Relaxed structures from a DFT study of F on O's site next to S on O's site in HfO2 (P21/c); on the O site with 3 Hf at 2.04 to 2.14 Å

They can include metastable forms, forms that only their symmetry keeps from distorting, and reference structures, such as a clean host or a free molecule. Many lattices were held, and may come from another functional. Learned potentials proposed many of the starting structures, and made any amorphous part.

A supercell with the defect (1 F, 48 Hf, 94 O and 1 S atoms, charge +1), relaxed in r2SCAN:
144
Lattice="-4.2489 10.3633 -5.2169 4.2489 10.3633 5.2169 11.0918 -5.1816 -5.2374" pbc="T T T"
Hf 7.734 5.387 -8.919
O 6.156 6.499 -7.953
O 6.656 3.838 -7.742
O 6.594 8.97 -7.704
O 8.469 0.851 -7.036
O 3.364 6.048 -7.039
O 8.441 6.007 -7.009
Hf 5.084 4.964 -6.765
O 8.325 10.982 -6.814
Hf 5.052 10.152 -6.716
Hf 7.311 2.375 -6.323
Hf 2.19 7.548 -6.309
Hf 7.291 7.532 -6.294
O 9.016 -1.749 -6.057
O 9.045 3.422 -6.064
O 9.063 8.547 -6.083
O 3.913 3.464 -6.037
O -1.2 8.639 -6.042
O 3.898 8.626 -6.017
O 10.881 1.219 -5.356
O 10.838 11.63 -5.365
O 10.838 -3.941 -5.335
O 5.735 1.257 -5.343
O 0.622 6.441 -5.329
O 5.725 6.422 -5.333
O 10.831 6.474 -5.345
O 0.612 11.631 -5.327
O 5.725 11.622 -5.332
O 6.234 3.919 -5.127
O 1.109 9.116 -5.113
O 6.218 9.102 -5.115
O 8.056 1.716 -4.422
O 2.925 6.902 -4.393
O 8.029 6.92 -4.396
O -2.197 12.106 -4.385
O 2.93 12.094 -4.408
O 8.024 12.152 -4.414
Hf 9.79 2.784 -4.159
Hf 9.752 8.01 -4.162
Hf 4.674 13.151 -4.151
Hf 9.767 13.17 -4.163
Hf 9.709 -2.415 -4.141
Hf 4.67 2.821 -4.141
Hf -0.455 7.989 -4.141
Hf 4.655 7.983 -4.13
Hf -0.46 13.175 -4.13
Hf 6.87 0.215 -3.711
Hf 1.749 5.403 -3.681
Hf 6.877 5.378 -3.711
Hf 11.893 5.466 -3.748
Hf 1.761 10.586 -3.699
Hf 6.88 10.595 -3.73
Hf 11.982 10.581 -3.721
Hf 6.857 15.737 -3.717
Hf 11.853 0.031 -3.624
O 8.609 9.539 -3.47
O 8.607 14.696 -3.461
O 8.58 -0.88 -3.425
O 3.476 4.324 -3.403
O 8.597 4.296 -3.449
O -1.626 9.504 -3.427
O 3.479 9.498 -3.415
O 3.51 14.673 -3.424
O 10.408 6.527 -2.754
O 5.296 1.339 -2.732
O 10.333 1.294 -2.711
O 0.187 6.53 -2.721
O 5.309 6.509 -2.723
O 0.183 11.698 -2.718
O 5.303 11.694 -2.725
O 10.415 11.703 -2.749
O 5.3 16.872 -2.735
O 5.792 -1.344 -2.508
O 5.793 3.847 -2.51
O 0.68 3.86 -2.483
O 10.89 3.875 -2.531
O 0.69 9.034 -2.508
O 5.806 9.028 -2.526
O 10.906 9.029 -2.526
O 0.671 14.205 -2.515
O 5.809 14.202 -2.51
O 7.579 0.846 -1.792
O 2.507 0.872 -1.79
O 7.624 6.026 -1.816
O 12.724 6.007 -1.85
O 2.494 11.221 -1.787
O 7.614 11.227 -1.812
O 2.527 16.398 -1.789
O 2.492 6.067 -1.728
Hf 4.236 -0.216 -1.527
Hf 9.335 4.934 -1.533
Hf -0.901 4.963 -1.522
Hf 4.222 4.97 -1.532
Hf -0.907 10.163 -1.535
Hf 4.238 10.163 -1.542
Hf 9.349 10.165 -1.547
Hf -0.92 15.325 -1.509
Hf 4.245 15.326 -1.518
Hf 11.585 2.35 -1.152
Hf 1.334 2.388 -1.076
Hf 6.43 2.375 -1.093
Hf 1.323 7.617 -1.111
Hf 6.501 7.562 -1.146
Hf 11.541 7.551 -1.117
Hf 6.446 12.741 -1.099
Hf 1.326 12.754 -1.097
Hf 1.34 17.908 -1.083
O 13.314 3.445 -0.912
O 8.207 8.619 -0.856
O 8.154 3.448 -0.819
O 3.048 3.46 -0.808
O 3.119 8.613 -0.781
O 3.056 13.815 -0.819
O 9.973 6.425 -0.137
O 4.9 6.461 -0.117
O 4.866 11.639 -0.105
O 0.206 3.868 0.127
O 5.356 3.942 0.099
O 10.482 3.908 0.077
O 10.486 9.102 0.093
O 0.2 9.204 0.058
O 5.476 9.175 0.062
O 0.237 14.312 0.095
O 5.364 14.3 0.117
O 0.257 19.48 0.099
O 7.169 6.932 0.802
O 12.273 6.88 0.768
O 2.028 12.131 0.821
O 7.193 12.116 0.802
O 2.062 17.277 0.803
Hf 4.096 7.974 1.04
Hf 8.915 7.987 1.076
Hf 3.785 13.178 1.084
S 1.826 7.368 1.4
Hf 6.056 5.364 1.53
Hf 6.048 10.633 1.523
F 2.82 9.818 1.629
O 2.6 4.356 1.781
O 7.742 9.511 1.783
O 2.623 14.696 1.787
O 4.507 6.505 2.496
O 4.451 11.722 2.52
O 4.909 9.046 2.693
Hf 3.393 10.201 3.741
